Relaxed structures: CaAg5In

One point defect at a time was put into CaAg5In: Ca vacancy; In vacancy; He interstitial. The perfect cell has 28 atoms. Its lattice was held, and the atoms relaxed.

CaAg5In (I-4m2), relaxed in PBEsol:
{"group": "I-4m2", "cell": {"a": 7.096, "c": 5.437}, "sites": [["Ag", "2d", 0, 0.5, 0.75], ["Ag", "8g", 0.1943, 0.1943, 0.5], ["Ca", "2a", 0, 0, 0], ["In", "2c", 0, 0.5, 0.25]]}

A neutral Ca vacancy in CaAg5In (I-4m2), 28-atom cell, relaxed in r2SCAN:
{"group": "I-42m", "cell": {"a": 10.14, "c": 10.991}, "sites": [["Ag", "8f", 0, 0.2871, 0], ["Ag", "8g", 0, 0.3168, 0.5], ["Ag", "8i", 0.2467, 0.2467, 0.6249], ["Ag", "16j", 0.0004, 0.1942, 0.2503], ["Ca", "2b", 0, 0, 0.5], ["Ca", "4d", 0, 0.5, 0.25], ["In", "8i", 0.2484, 0.2484, 0.3748]]}

A neutral Ca vacancy in CaAg5In (I-4m2), 28-atom cell, relaxed in PBEsol:
{"group": "I-42m", "cell": {"a": 10.035, "c": 10.873}, "sites": [["Ag", "8f", 0, 0.2857, 0], ["Ag", "8g", 0, 0.3173, 0.5], ["Ag", "8i", 0.2472, 0.2472, 0.6252], ["Ag", "16j", 0.0005, 0.1945, 0.2511], ["Ca", "2b", 0, 0, 0.5], ["Ca", "4d", 0, 0.5, 0.25], ["In", "8i", 0.2491, 0.2491, 0.3751]]}

A neutral In vacancy in CaAg5In (I-4m2), 28-atom cell, relaxed in r2SCAN:
{"group": "I-42m", "cell": {"a": 10.14, "c": 10.991}, "sites": [["Ag", "4c", 0, 0.5, 0], ["Ag", "4e", 0, 0, 0.2658], ["Ag", "16j", 0.055, 0.2488, 0.8739], ["Ag", "16j", 0.0559, 0.2474, 0.3778], ["Ca", "8i", 0.2496, 0.2496, 0.1273], ["In", "2a", 0, 0, 0], ["In", "4d", 0, 0.5, 0.25]]}

A neutral In vacancy in CaAg5In (I-4m2), 28-atom cell, relaxed in PBEsol:
{"group": "I-42m", "cell": {"a": 10.035, "c": 10.873}, "sites": [["Ag", "4c", 0, 0.5, 0], ["Ag", "4e", 0, 0, 0.2649], ["Ag", "16j", 0.0547, 0.2489, 0.8741], ["Ag", "16j", 0.0553, 0.2474, 0.3776], ["Ca", "8i", 0.2499, 0.2499, 0.1269], ["In", "2a", 0, 0, 0], ["In", "4d", 0, 0.5, 0.25]]}

A neutral He interstitial in CaAg5In (I-4m2), 28-atom cell, relaxed in r2SCAN:
29
Lattice="7.1701 0 5.4957 7.1701 0 -5.4957 0 7.1701 5.4957" pbc="T T T"
Ag 5.825 1.352 -2.767
Ag 8.602 1.425 -2.768
Ag 10.755 0.063 -1.407
In 7.249 3.585 -1.412
Ag 5.002 2.169 -0.161
Ca 7.17 0 -0.027
Ag 9.301 2.127 0.102
Ag 12.209 2.127 0.103
Ag 9.301 5.043 0.102
In 3.585 0.059 1.339
Ag 7.11 3.585 1.334
Ca 3.584 3.585 2.118
Ag 5.738 1.425 2.727
Ag 8.515 1.352 2.728
Ca 10.755 3.585 2.745
Ag 5.738 5.745 2.727
Ag 8.515 5.818 2.728
He 3.586 3.585 4.123
In 7.091 3.585 4.084
Ag 3.585 7.107 4.089
Ag 9.338 2.169 5.334
Ag 9.338 5.001 5.334
Ag 12.173 5.001 5.335
Ca 7.17 0 5.469
Ag 5.039 5.043 5.598
Ag 7.231 3.585 6.829
In 10.755 7.111 6.835
Ag 8.602 5.745 8.223
Ag 5.825 5.818 8.224

A neutral He interstitial in CaAg5In (I-4m2), 28-atom cell, relaxed in PBEsol:
29
Lattice="7.0956 0 5.4366 7.0956 0 -5.4366 0 7.0956 5.4366" pbc="T T T"
Ag 5.76 1.344 -2.739
Ag 8.515 1.411 -2.739
Ag 10.643 0.055 -1.391
In 7.166 3.548 -1.398
Ag 4.952 2.143 -0.147
Ca 7.096 0 -0.026
Ag 9.203 2.105 0.088
Ag 12.084 2.105 0.089
Ag 9.203 4.991 0.088
In 3.548 0.049 1.327
Ag 7.041 3.548 1.318
Ca 3.546 3.548 2.108
Ag 8.431 1.344 2.697
Ag 5.676 1.412 2.697
Ca 10.643 3.548 2.71
Ag 5.676 5.684 2.697
Ag 8.431 5.752 2.697
In 7.025 3.548 4.038
Ag 3.548 7.041 4.046
He 3.55 3.548 4.079
Ag 9.239 2.143 5.289
Ag 9.239 4.952 5.289
Ag 12.048 4.952 5.29
Ca 7.096 0 5.411
Ag 4.988 4.991 5.525
Ag 7.151 3.548 6.755
In 10.643 7.046 6.764
Ag 8.515 5.684 8.134
Ag 5.76 5.752 8.134
